Relaxed surfaces of GeInCuS4 (I-4)

Miller indices refer to the conventional cell with roughly a = 5.5 Å, c = 10.4 Å. A slab's termination, or an adsorbate's site, needn't be the most stable one. Unless it was free, the lattice is the bulk crystal's, which may come from another functional.

A (001) slab (6 Cu, 6 Ge, 6 In and 24 S atoms), relaxed in r2SCAN+rVV10 with the first 16 atoms held:
42
Lattice="7.4737 0 0 0 7.4737 0 0 0 30.2558" pbc="T T F"
Cu 5.605 1.868 12.475
Cu 1.868 5.605 12.475
S 0.07 1.712 13.689
S 3.667 2.024 13.689
S 3.806 5.449 13.689
S 7.404 5.761 13.689
Ge 0 0 15.128
In 3.737 0 15.128
In 0 3.737 15.128
Ge 3.737 3.737 15.128
S 5.761 0.07 16.567
S 5.449 3.667 16.567
S 2.024 3.806 16.567
S 1.712 7.404 16.567
Cu 1.868 1.868 17.781
Cu 5.605 5.605 17.781
Cu 5.605 5.605 8.13
S 3.742 1.656 8.356
S 7.469 2.081 8.356
S 0.218 5.494 8.394
S 3.519 5.716 8.394
Ge 3.712 0.032 9.822
In 0.003 0.12 9.828
In 3.734 3.616 9.828
Ge 0.025 3.705 9.822
S 2.02 0.074 11.285
S 1.717 3.663 11.285
S 5.77 3.819 11.255
S 5.44 7.392 11.255
S 3.819 1.703 19
S 7.392 2.033 19
S 0.074 5.453 18.971
S 3.663 5.757 18.971
In 3.615 3.74 20.428
Ge 0.032 3.762 20.434
Ge 3.705 7.449 20.434
In 0.122 7.471 20.428
S 2.082 0.005 21.9
S 1.655 3.732 21.9
S 5.716 3.955 21.861
S 5.495 7.256 21.861
Cu 5.605 1.868 22.124

A (001) slab (8 Cu, 8 Ge, 8 In and 32 S atoms), relaxed in r2SCAN+rVV10 with the first 18 atoms held:
56
Lattice="7.4737 0 0 0 7.4737 0 0 0 35.5611" pbc="T T F"
Ge 0 0 15.128
In 3.737 0 15.128
In 0 3.737 15.128
Ge 3.737 3.737 15.128
S 5.761 0.07 16.567
S 5.449 3.667 16.567
S 2.024 3.806 16.567
S 1.712 7.404 16.567
Cu 1.868 1.868 17.781
Cu 5.605 5.605 17.781
S 3.806 1.712 18.994
S 7.404 2.024 18.994
S 0.07 5.449 18.994
S 3.667 5.761 18.994
In 0 0 20.433
Ge 3.737 0 20.433
Ge 0 3.737 20.433
In 3.737 3.737 20.433
Cu 5.605 5.605 8.119
S 3.742 1.656 8.355
S 7.469 2.081 8.355
S 0.216 5.495 8.387
S 3.521 5.715 8.387
Ge 3.711 0.03 9.818
In 0.004 0.119 9.825
In 3.733 3.618 9.825
Ge 0.026 3.707 9.818
S 2.021 0.07 11.283
S 1.716 3.667 11.283
S 5.77 3.823 11.25
S 5.441 7.387 11.25
Cu 5.605 1.868 12.448
Cu 1.868 5.605 12.485
S 0.062 1.711 13.687
S 3.674 2.025 13.687
S 3.809 5.45 13.691
S 7.402 5.761 13.691
S 2.024 0.072 21.87
S 1.713 3.665 21.87
S 5.762 3.799 21.874
S 5.448 7.411 21.874
Cu 5.605 1.868 23.113
Cu 1.868 5.605 23.076
S 0.087 1.704 24.311
S 3.65 2.033 24.311
S 3.807 5.453 24.278
S 7.404 5.758 24.278
In 7.354 3.741 25.736
Ge 3.766 3.762 25.744
Ge 7.444 7.448 25.744
In 3.857 7.47 25.736
S 5.818 0.005 27.207
S 5.392 3.732 27.207
S 1.978 3.953 27.173
S 1.759 7.257 27.173
Cu 1.868 1.868 27.439
